Relaxed structures: LaMo2Si2C

In LaMo2Si2C, every Mo atom was replaced by V or W. Each began in the structure of LaMo2Si2C, and the atoms and the lattice relaxed within its symmetry.

LaMo2Si2C (P4/mmm), relaxed in rVV10 (Quantum ESPRESSO):
{"group": "P4/mmm", "cell": {"a": 4.268, "c": 5.515}, "sites": [["C", "1b", 0, 0, 0.5], ["La", "1a", 0, 0, 0], ["Mo", "2e", 0, 0.5, 0.5], ["Si", "2h", 0.5, 0.5, 0.2234]]}

LaV2Si2C (P4/mmm), relaxed in rVV10 (Quantum ESPRESSO):
{"group": "P4/mmm", "cell": {"a": 4.101, "c": 5.62}, "sites": [["C", "1b", 0, 0, 0.5], ["La", "1a", 0, 0, 0], ["Si", "2h", 0.5, 0.5, 0.2253], ["V", "2e", 0, 0.5, 0.5]]}

LaV2Si2C (P4/mmm), relaxed in OFR2 (VASP):
{"group": "P4/mmm", "cell": {"a": 4.059, "c": 5.547}, "sites": [["C", "1b", 0, 0, 0.5], ["La", "1a", 0, 0, 0], ["Si", "2h", 0.5, 0.5, 0.226], ["V", "2e", 0, 0.5, 0.5]]}

LaW2Si2C (P4/mmm), relaxed in r2SCAN+SOC (our DFT code):
{"group": "P4/mmm", "cell": {"a": 4.226, "c": 5.499}, "sites": [["C", "1b", 0, 0, 0.5], ["La", "1a", 0, 0, 0], ["Si", "2h", 0.5, 0.5, 0.2234], ["W", "2e", 0, 0.5, 0.5]]}

LaW2Si2C (P4/mmm), relaxed in OFR2 (VASP):
{"group": "P4/mmm", "cell": {"a": 4.223, "c": 5.449}, "sites": [["C", "1b", 0, 0, 0.5], ["La", "1a", 0, 0, 0], ["Si", "2h", 0.5, 0.5, 0.2234], ["W", "2e", 0, 0.5, 0.5]]}

LaW2Si2C (P4/mmm), relaxed in HSE06 (our DFT code):
{"group": "P4/mmm", "cell": {"a": 4.206, "c": 5.491}, "sites": [["C", "1b", 0, 0, 0.5], ["La", "1a", 0, 0, 0], ["Si", "2h", 0.5, 0.5, 0.2215], ["W", "2e", 0, 0.5, 0.5]]}

LaV2Si2C (P4/mmm), held on the lattice of LaMo2Si2C, relaxed in r2SCAN (our DFT code):
{"group": "P4/mmm", "cell": {"a": 4.236, "c": 5.479}, "sites": [["C", "1b", 0, 0, 0.5], ["La", "1a", 0, 0, 0], ["Si", "2h", 0.5, 0.5, 0.2313], ["V", "2e", 0, 0.5, 0.5]]}

LaV2Si2C (P4/mmm), held on the lattice of LaMo2Si2C, relaxed in PBEsol (our DFT code):
{"group": "P4/mmm", "cell": {"a": 4.205, "c": 5.428}, "sites": [["C", "1b", 0, 0, 0.5], ["La", "1a", 0, 0, 0], ["Si", "2h", 0.5, 0.5, 0.2305], ["V", "2e", 0, 0.5, 0.5]]}

LaV2Si2C (P4/mmm), held on the lattice of LaMo2Si2C, relaxed in rVV10 (Quantum ESPRESSO):
{"group": "P4/mmm", "cell": {"a": 4.268, "c": 5.515}, "sites": [["C", "1b", 0, 0, 0.5], ["La", "1a", 0, 0, 0], ["Si", "2h", 0.5, 0.5, 0.2296], ["V", "2e", 0, 0.5, 0.5]]}

LaV2Si2C (P4/mmm), held on the lattice of LaMo2Si2C, relaxed in r2SCAN+SOC (our DFT code):
{"group": "P4/mmm", "cell": {"a": 4.237, "c": 5.48}, "sites": [["C", "1b", 0, 0, 0.5], ["La", "1a", 0, 0, 0], ["Si", "2h", 0.5, 0.5, 0.2312], ["V", "2e", 0, 0.5, 0.5]]}

LaV2Si2C (P4/mmm), held on the lattice of LaMo2Si2C, relaxed in OFR2 (VASP):
{"group": "P4/mmm", "cell": {"a": 4.225, "c": 5.441}, "sites": [["C", "1b", 0, 0, 0.5], ["La", "1a", 0, 0, 0], ["Si", "2h", 0.5, 0.5, 0.2307], ["V", "2e", 0, 0.5, 0.5]]}

LaV2Si2C (P4/mmm), held on the lattice of LaMo2Si2C, relaxed in HSE06 (our DFT code):
{"group": "P4/mmm", "cell": {"a": 4.204, "c": 5.475}, "sites": [["C", "1b", 0, 0, 0.5], ["La", "1a", 0, 0, 0], ["Si", "2h", 0.5, 0.5, 0.2358], ["V", "2e", 0, 0.5, 0.5]]}
